Relaxed structures: amorphous C90H10 at 3.112 g/cm³

A learned potential made each cell by melting and quenching, and DFT then relaxed it at 0 K.

A cell of the glass, at a fixed density (C95H10), relaxed in r2SCAN+rVV10:
105
Lattice="8.5005 0 0 0 8.5005 0 0 0 8.5005" pbc="T T T"
H 1.568 3.208 0.024
C 3.424 0.724 0.106
C 5.292 5.389 0.226
H 1.035 1.592 0.328
C 1.136 7.98 0.389
C 4.876 0.7 0.452
C 2.715 7.979 0.473
C 7.603 0.858 0.599
C 3.849 5.126 0.756
C 0.567 0.772 0.858
C 5.18 3.213 0.914
C 5.257 7.838 0.993
C 0.879 5.688 1.073
C 7.631 3.899 1.152
C 6.2 4.545 1.204
H 6.307 7.766 1.239
C 5.37 1.787 1.441
C 0.659 6.952 1.416
H 3.625 5.898 1.482
C 3.941 3.896 1.563
C 6.836 1.434 1.749
C 2.728 3.104 1.829
C 0.378 4.575 1.833
C 1.402 3.419 1.9
C 2.99 7.845 1.966
C 0.875 0.963 2.321
C 7.576 2.665 2.274
H 2.443 6.987 2.307
C 4.494 7.67 2.328
C 5.898 5.075 2.538
C 0.585 2.399 2.587
C 2.306 0.582 2.709
C 3.102 1.963 2.746
C 4.602 1.739 2.782
C 0.151 7.258 2.771
C 6.995 0.502 2.918
C 4.67 4.266 2.883
C 5.219 6.451 3.124
C 8.386 0.179 3.169
C 8.396 4.91 3.27
C 4.71 0.363 3.409
C 5.245 2.959 3.487
C 6.801 3.097 3.538
C 6.943 4.566 3.497
C 8.309 6.334 3.659
C 1.203 2.92 3.845
H 2.631 6.607 3.768
C 4.36 5.371 3.941
C 6.03 0.16 3.972
H 2.309 4.959 4.028
C 6.146 7.205 3.981
C 2.382 0.118 4.125
C 2.609 2.571 4.073
C 0.728 4.124 4.209
C 2.976 5.773 4.343
C 3.733 0.068 4.511
C 0.117 0.425 4.642
C 7.101 6.489 4.832
C 4.893 3.144 4.893
C 6.691 5.043 4.857
C 3.413 3.072 5.027
C 1.408 8.46 5.031
C 7.249 2.787 5.136
C 5.213 4.782 5.094
H 0.733 6.539 5.187
C 6.165 0.677 5.369
C 8.334 1.769 5.475
C 5.882 2.23 5.646
C 0.65 4.463 5.597
C 7.634 0.492 5.727
C 7.554 4.174 5.767
C 2.634 6.044 5.8
C 3.987 8.232 5.784
C 1.13 5.839 5.91
C 1.008 2.122 6.303
C 2.991 3.629 6.339
C 4.883 5.348 6.424
C 5.279 8.375 6.373
C 1.407 3.523 6.517
C 7.05 6.86 6.497
C 2.979 7.433 6.53
C 1.722 8.29 6.496
C 3.38 5.085 6.673
C 5.581 6.93 6.841
C 1.851 1.237 6.866
C 7.782 8.159 6.946
C 5.389 2.152 7.046
C 7.176 4.483 7.223
C 3.809 2.713 7.273
C 0.649 6.173 7.261
C 7.684 5.881 7.4
C 0.688 7.675 7.422
C 5.602 4.587 7.487
C 5.608 0.803 7.621
C 2.994 1.598 7.692
H 7.81 2.572 7.932
C 5.053 3.257 7.918
C 0.999 3.887 7.916
C 7.046 0.45 7.963
C 3.382 6.977 7.995
C 2.951 5.508 8.089
C 7.998 3.61 8.181
C 1.422 5.321 8.252
C 5.013 6.849 8.321
H 7.409 6.219 8.404

A cell of the glass, at a fixed density (C99H12), relaxed in r2SCAN+rVV10:
111
Lattice="8.622 0 0 0 8.622 0 0 0 8.622" pbc="T T T"
C 0.98 1.287 0.041
C 3.63 1.294 0.057
C 3.544 5.639 0.061
C 5.168 1.281 0.2
C 1.394 4.85 0.326
C 7.194 4.943 0.42
C 7.767 7.528 0.378
C 0.695 3.577 0.467
C 5.739 4.454 0.503
C 4.937 5.709 0.612
C 0.602 7.313 0.776
H 3.279 7.621 0.848
H 5.262 7.758 0.912
C 2.75 4.751 0.961
C 2.983 0.723 1.234
C 3.332 3.383 1.2
C 0.647 5.842 1.227
H 4.384 3.486 1.293
C 1.56 0.964 1.378
H 5.763 3.825 1.38
C 5.225 1.019 1.694
C 7.907 5.283 1.695
C 7.193 7.777 1.736
C 5.72 8.185 1.776
C 0.545 3.182 1.968
C 0.834 8.359 1.957
H 7.14 1.773 2.051
C 4.838 6.033 2.234
C 3.788 1.156 2.331
C 2.617 5.253 2.252
C 6.134 1.814 2.419
C 1.531 2.147 2.431
C 3.006 2.605 2.427
C 1.458 5.796 2.406
C 8.119 0.023 2.507
C 7.377 6.409 2.509
H 2.691 7.618 2.524
C 8.247 4.168 2.681
C 5.233 7.41 2.908
C 3.71 5.564 3.034
C 1.767 7.887 3.028
C 6.05 6.197 3.113
C 5.875 2.96 3.276
H 3.252 3.151 3.339
H 5 3.585 3.382
C 1.2 6.619 3.527
C 7.194 3.515 3.554
C 3.649 0.545 3.699
C 8.362 6.424 3.743
C 1.454 1.55 3.785
C 5.956 1.575 3.868
C 8.007 2.364 4
C 4.532 8.034 4.003
C 7.775 8.615 3.956
C 2.183 0.303 4.083
C 8.47 4.998 4.154
C 3.376 5.947 4.289
H 1.648 3.903 4.394
C 6.085 5.602 4.421
C 4.82 0.975 4.502
C 7.228 1.222 4.533
C 0.612 2.099 4.636
C 7.126 4.569 4.654
C 1.921 5.966 4.691
C 7.855 7.437 4.652
C 1.13 4.687 4.93
C 4.148 7.001 5.014
H 3.162 3.224 5.309
C 5.397 6.199 5.422
C 1.932 8.338 5.477
C 1.838 6.875 5.845
C 4.811 1.286 5.885
C 7.379 1.156 6.031
H 7.184 2.925 5.959
C 7.051 3.978 6.003
C 0.511 1.778 6.056
C 7.677 7.261 6.05
C 3.166 7.49 6.058
C 2.921 2.724 6.25
C 0.937 0.384 6.427
C 3.525 1.401 6.381
C 0.945 4.238 6.428
H 3.562 5.32 6.461
C 1.4 2.831 6.732
C 5.844 4.346 6.734
C 5.507 5.635 6.719
C 8.02 8.538 6.652
C 6.017 1.324 6.754
C 8.167 4.512 6.877
C 8.13 6.126 6.999
C 1.11 6.475 7.125
C 3.18 4.926 7.388
C 1.672 5.112 7.437
C 3.73 7.836 7.415
C 3.135 0.589 7.527
C 3.655 3.493 7.48
C 5.218 7.734 7.582
C 1.618 0.282 7.732
C 5.284 3.618 7.837
C 5.96 0.275 7.884
C 5.934 2.325 7.992
C 5.697 6.452 7.981
C 7.479 0.086 8.124
C 1.555 7.434 8.238
C 1.523 2.609 8.266
C 7.995 3.842 8.349
C 7.222 6.298 8.269
C 7.367 2.485 8.382
C 3.025 7.068 8.546
C 8.098 1.359 8.566
C 3.035 2.695 8.582

A cell of the glass, at a fixed density (C96H10), relaxed in r2SCAN+rVV10:
106
Lattice="8.53 0 0 0 8.53 0 0 0 8.53" pbc="T T T"
C 2.124 6.138 0.044
H 0.836 2.136 0.066
C 2.929 3.92 0.184
C 2.965 8.455 0.357
C 2.921 1.519 0.471
C 6.423 5.57 0.509
C 5.61 7.879 0.553
C 5.848 2.302 0.742
C 7.785 0.978 0.79
H 5.499 1.294 0.772
C 4.229 4.209 0.918
C 1.295 5.517 1.149
C 5.739 6.686 1.344
C 8.349 7.297 1.286
C 1.791 4.137 1.357
C 2.687 6.242 1.462
C 7.077 2.161 1.569
C 4.777 2.984 1.561
C 7.275 4.852 1.581
C 2.94 7.673 1.647
C 0.023 0.033 1.724
C 3.732 1.93 1.728
C 0.807 3.096 1.67
C 8.51 5.895 1.849
C 7.936 3.453 1.874
C 3.728 5.154 1.993
C 1.433 1.999 2.218
C 4.351 0.828 2.456
C 5.051 5.801 2.527
C 2.681 4.082 2.597
C 2.739 2.517 2.72
C 6.147 4.706 2.702
C 3.636 8.168 2.67
C 0.802 0.676 2.856
C 6.442 2.075 2.924
C 5.497 3.273 2.908
C 5.451 1.051 3.175
C 0.225 6.114 3.283
C 7.993 3.639 3.555
C 1.597 5.945 3.626
C 7.521 2.304 3.938
C 2.05 4.582 3.861
C 4.939 6.439 3.921
C 0.081 1.337 3.974
C 6.905 4.713 3.957
C 3.813 7.47 3.96
C 1.445 8.142 4.002
C 2.7 2.183 4.181
C 6.383 6.955 4.212
H 3.072 1.182 4.322
C 7.586 6.015 4.259
C 2.379 6.982 4.294
C 0.783 3.701 4.385
C 6.614 8.225 4.462
C 5.477 0.643 4.567
C 5.071 3.139 4.595
C 1.222 2.198 4.714
C 7.938 0.236 4.813
C 0.505 7.911 4.902
C 3.61 3.126 4.985
C 5.751 4.441 5.04
C 3.177 4.572 5.017
C 4.233 8.507 4.958
C 4.542 5.459 5.061
C 5.728 1.921 5.387
C 7.184 2.218 5.428
C 0.238 4.244 5.714
C 8.222 5.799 5.69
C 2.115 6.561 5.789
H 3.581 2.732 5.997
C 0.681 6.974 6.002
C 7.706 0.909 6.106
H 2.309 1.078 6.138
C 3.721 0.035 6.205
C 1.413 1.701 6.2
C 7.58 3.399 6.248
C 2.394 5.081 6.306
C 6.423 4.386 6.363
C 4.424 6.336 6.429
H 5.273 6.986 6.403
H 6.26 7.985 6.527
C 1.39 4.082 6.566
C 3.054 7.319 6.61
C 7.185 5.619 6.715
C 5.584 1.486 6.886
C 6.616 0.366 6.985
C 0.378 0.869 6.967
C 1.841 2.84 7.004
H 4.532 3.631 6.956
C 4.473 0.647 7.252
C 5.496 3.844 7.397
C 0.662 7.84 7.353
C 7.608 2.866 7.676
C 6.102 2.585 7.849
C 2.919 5.14 7.768
C 4.287 5.737 7.761
C 7.259 6.125 7.936
C 2.15 7.524 7.904
C 2.704 2.604 8.127
C 8.489 1.707 8.164
H 7.838 3.724 8.295
C 7.997 7.356 8.337
H 4.236 6.588 8.391
C 6.913 8.452 8.427
C 5.205 4.819 8.459
C 4.447 8.463 8.461

A cell of the glass, at a fixed density (C95H10), relaxed in r2SCAN+rVV10:
105
Lattice="8.5005 0 0 0 8.5005 0 0 0 8.5005" pbc="T T T"
C 0.699 1.208 0.07
C 1.868 4.819 0.102
C 6.958 6.579 0.107
C 3.073 1.362 0.237
C 8.009 7.671 0.293
C 5.251 4.253 0.437
C 5.563 1.289 0.457
C 7.627 2.857 0.49
C 7.802 5.282 0.459
C 3.093 2.847 0.612
C 1.643 3.384 0.562
C 4.706 5.747 0.704
H 0.813 1.019 1.143
C 5.848 6.614 1.113
C 3.026 7.503 1.054
C 1.655 6.942 1.188
C 2.118 5.539 1.385
H 8.029 7.856 1.37
C 3.031 0.454 1.585
C 5.076 3.671 1.746
C 3.541 6.077 1.681
C 5.446 0.974 1.776
C 3.832 3.113 1.883
C 8.08 2.912 1.972
C 1.135 3.316 1.979
C 8.199 5.224 1.998
H 1.152 7.314 2.072
C 1.204 4.791 2.328
C 4.239 0.64 2.376
H 8.025 6.202 2.416
C 6.015 6.949 2.449
C 1.857 0.874 2.563
C 6.502 0.973 2.841
C 7.752 1.768 2.79
C 5.947 3.858 2.782
C 7.449 4.117 2.753
C 1.883 2.367 2.928
C 6.907 7.996 3.023
C 3.93 5.87 3.074
C 3.398 2.622 3.163
C 5.197 6.184 3.396
C 1.422 0.134 3.643
C 4.106 1.241 3.703
C 1.659 5.001 3.731
C 3.151 4.981 3.994
H 1.383 6.012 3.976
C 7.854 7.791 3.988
C 8.354 1.854 4.137
C 5.338 3.824 4.114
C 5.545 1.385 4.215
C 3.826 3.59 4.232
H 2.979 7.254 4.168
C 1.261 2.545 4.254
C 7.889 4.138 4.263
C 0.201 0.46 4.462
C 0.901 4.021 4.588
C 5.688 5.368 4.565
C 2.342 8.014 4.606
C 8.042 6.629 4.783
H 5.921 7.855 4.791
C 3.235 0.72 4.904
C 5.951 2.728 4.905
C 7.453 2.837 4.918
C 7.176 5.387 4.917
C 5.675 0.293 5.255
C 2.348 1.933 5.365
C 3.318 5.423 5.408
H 4.151 7.499 5.539
H 2.835 6.347 5.637
C 3.309 3.063 5.749
C 4.769 5.574 5.673
C 0.517 6.562 5.739
C 4.278 0.02 5.838
C 0.572 0.338 5.893
C 1.497 7.661 5.943
C 1.144 4.174 6.11
C 6.651 0.589 6.277
C 2.659 4.373 6.275
C 7.73 2.818 6.393
C 5.694 2.897 6.447
C 7.298 5.237 6.415
C 1.434 1.535 6.454
C 0.318 5.374 6.626
C 7.862 0.184 6.702
C 0.633 2.826 6.819
C 6.66 1.891 6.945
C 6.853 3.922 6.946
C 5.143 6.002 6.901
C 4.335 2.685 6.99
C 6.482 6.234 7.21
C 4.335 8.432 7.345
C 1.938 7.779 7.465
H 5.316 8.005 7.518
C 3.097 4.783 7.681
C 1.899 0.85 7.796
C 4.014 6.055 7.861
C 4.363 1.278 7.992
C 3.337 7.424 8
C 4.004 3.64 8.125
C 0.61 5.567 8.091
C 7.952 0.516 8.159
C 0.549 2.683 8.32
C 6.88 1.62 8.403
C 0.882 7.046 8.42
C 6.868 4.079 8.486

A cell of the glass, at a fixed density (C99H12), relaxed in r2SCAN+rVV10:
111
Lattice="8.622 0 0 0 8.622 0 0 0 8.622" pbc="T T T"
H 5.308 0.045 0.201
C 5.433 2.191 0.23
C 0.388 2.627 0.155
H 4.387 4.228 0.216
C 8.393 8.393 0.207
C 6.712 1.973 0.6
C 8.552 3.965 0.614
C 1.001 0.336 0.795
C 3.271 0.315 0.818
C 3.131 2.047 0.848
C 2.098 5.433 0.975
C 4.466 2.463 1.207
C 6.458 4.748 1.155
C 6.504 7.182 1.167
C 0.83 1.725 1.326
C 1.154 4.549 1.268
C 7.435 8.324 1.295
C 4.351 6.259 1.371
H 1.418 7.037 1.465
C 7.48 3.788 1.646
H 5.495 4.601 1.61
C 7.165 5.993 1.62
C 2.076 2.317 1.913
C 7.142 2.365 1.925
C 3.208 5.517 1.921
C 1.462 8.03 1.906
H 5.279 0.51 2.106
C 5.307 6.885 2.065
C 2.916 8.369 2.159
H 3.412 7.458 2.309
C 8.383 1.66 2.437
C 1.659 3.769 2.378
C 4.799 2.794 2.462
C 8.164 5.785 2.457
C 7.994 0.203 2.681
C 6.071 2.253 2.946
C 2.971 4.326 2.904
C 7.941 4.417 2.891
C 5.616 0.793 3.099
C 0.631 8.013 3.124
C 2.631 1.919 3.277
C 3.743 3.09 3.421
C 0.522 3.794 3.416
H 5.899 4.704 3.371
C 0.235 6.562 3.433
C 3.088 0.437 3.498
C 2.895 5.702 3.469
C 5.287 6.797 3.467
C 6.776 8.582 3.48
C 0.234 2.379 3.714
C 6.798 4.353 3.861
C 6.551 7.381 4.031
C 4.519 0.632 4.132
C 4.208 6.217 4.084
C 6.575 2.908 4.213
C 1.482 5.926 4.18
C 1.57 2.11 4.288
C 1.734 8.377 4.291
C 7.695 6.591 4.543
C 0.987 4.519 4.677
C 7.821 2.289 4.779
C 4.21 3.186 4.834
C 7.107 5.216 5.032
C 1.535 0.906 5.091
H 7.617 1.256 5.066
C 5.568 2.728 5.229
C 1.475 7.116 5.161
C 5.021 1.25 5.28
C 1.863 3.284 5.294
C 4.467 5.885 5.437
C 8.388 4.555 5.647
C 8.566 7.283 5.573
H 8.326 8.337 5.573
C 3.276 3.265 5.769
C 5.691 5.359 5.866
C 8.287 3.067 5.995
H 6.088 6.94 6.276
C 2.297 6.954 6.327
C 1.544 1.24 6.368
C 1.07 2.675 6.411
C 3.438 6.211 6.368
H 2.021 4.772 6.522
H 3.802 8.093 6.465
C 5.111 0.966 6.713
C 5.985 3.177 6.692
C 8.165 6.752 6.93
C 0.021 5.208 6.984
C 6.558 0.154 7.083
C 6.656 7.266 7.133
C 3.949 0.228 7.198
C 3.732 3.099 7.222
C 7.4 3.106 7.165
C 5.58 4.582 7.153
C 2.532 0.966 7.419
C 5.07 2.289 7.422
C 1.45 4.793 7.418
C 7.617 0.666 7.736
C 1.424 3.158 7.773
C 4.228 4.439 7.785
C 3.627 5.81 7.751
C 1.759 7.281 7.765
C 0.32 7.372 7.929
C 2.712 2.395 8.035
C 7.798 4.468 7.951
C 7.742 2.058 8.169
C 2.203 5.846 8.247
C 6.472 5.093 8.295
C 6.063 6.618 8.361
C 2.125 0.058 8.508
C 4.503 6.723 8.582
C 4.322 8.3 8.563

A cell of the glass, at a fixed density (C95H10), relaxed in r2SCAN+rVV10:
105
Lattice="8.5005 0 0 0 8.5005 0 0 0 8.5005" pbc="T T T"
C 4.221 6.071 0.175
C 1.106 2.675 0.35
C 2.513 3.302 0.354
C 0.722 6.987 0.409
H 1.687 5.255 0.526
C 7.969 7.744 0.668
C 1.317 1.143 0.765
C 7.271 1.605 0.914
C 5.362 0.731 0.989
H 2.579 7.495 0.952
C 4.024 1.57 1.067
C 5.497 3.634 1.141
C 6.908 5.59 1.093
C 0.069 3.42 1.236
C 1.023 5.817 1.175
C 5.448 7.745 1.195
C 8.357 0.643 1.325
C 7.029 2.877 1.509
C 8.28 4.942 1.483
C 6.928 7.07 1.553
C 2.72 0.917 1.704
C 4.233 5.844 1.662
C 4.369 2.892 1.842
C 3.016 3.655 1.793
C 5.637 5.008 1.802
C 2.95 7.935 1.876
H 5.784 1.047 1.953
C 4.33 7.321 2.136
C 3.143 5.101 2.402
C 1.817 5.927 2.528
C 0.654 3.22 2.617
C 8.391 0.622 2.923
C 2.117 3.047 2.861
C 8.434 4.586 2.928
C 2.537 1.611 3.019
C 2.17 7.317 3.014
C 7.092 2.825 3.068
C 7.088 7.121 3.083
C 4.707 2.75 3.33
C 5.87 4.984 3.316
C 8.419 2.146 3.375
C 5.975 2.134 3.484
C 0.891 8.023 3.531
C 7.103 0.021 3.609
C 5.943 0.846 3.629
H 1.816 1.12 3.613
C 7.174 4.25 3.638
C 0.8 5.516 3.599
C 4.504 7.452 3.629
C 5.868 6.494 3.791
C 3.729 1.735 3.924
C 3.496 4.749 3.886
C 8.498 6.8 3.875
C 4.818 4.131 3.998
C 4.681 0.41 4.184
C 2.461 3.729 4.211
C 3.174 7.1 4.352
C 1.326 4.665 4.727
C 0.236 2.304 4.8
C 3.365 5.728 5.048
C 1.083 8.455 4.997
C 3.114 2.573 5.098
C 7.46 4.36 5.127
C 6.202 6.847 5.142
C 7.037 8.112 5.127
C 0.284 3.725 5.347
H 7.596 5.408 5.35
C 8.408 7.56 5.421
C 0.639 1.25 5.531
C 5.033 4.057 5.509
C 2.533 7.918 5.529
H 2.34 2.047 5.6
C 4.819 0.469 5.703
C 2.062 5.506 5.836
H 6.57 2.698 5.972
C 6.426 3.788 6.009
C 6.186 0.475 6.063
C 4.157 3.022 6.055
C 4.517 5.403 6.146
C 5.628 6.391 6.231
C 3.513 0.321 6.337
C 2.051 6.87 6.492
C 0.756 3.711 6.72
C 8.486 7.281 6.826
C 1.854 4.567 6.93
C 0.601 1.325 6.956
C 6.789 0.477 7.302
C 4.386 2.775 7.363
C 2.931 0.881 7.454
C 0.642 2.61 7.48
C 6.476 4.135 7.5
C 6.194 6.713 7.554
C 1.229 7.474 7.581
C 4.094 5 7.703
H 7.928 5.57 7.718
C 7.353 7.706 7.689
C 1.543 0.513 7.833
H 7.188 3.429 7.896
C 2.751 4.383 7.885
H 5.866 2.125 7.96
C 5.149 3.84 8.094
C 6.897 5.463 8.057
C 3.509 2.027 8.229
C 6.313 1.262 8.396
C 5.109 7.03 8.475
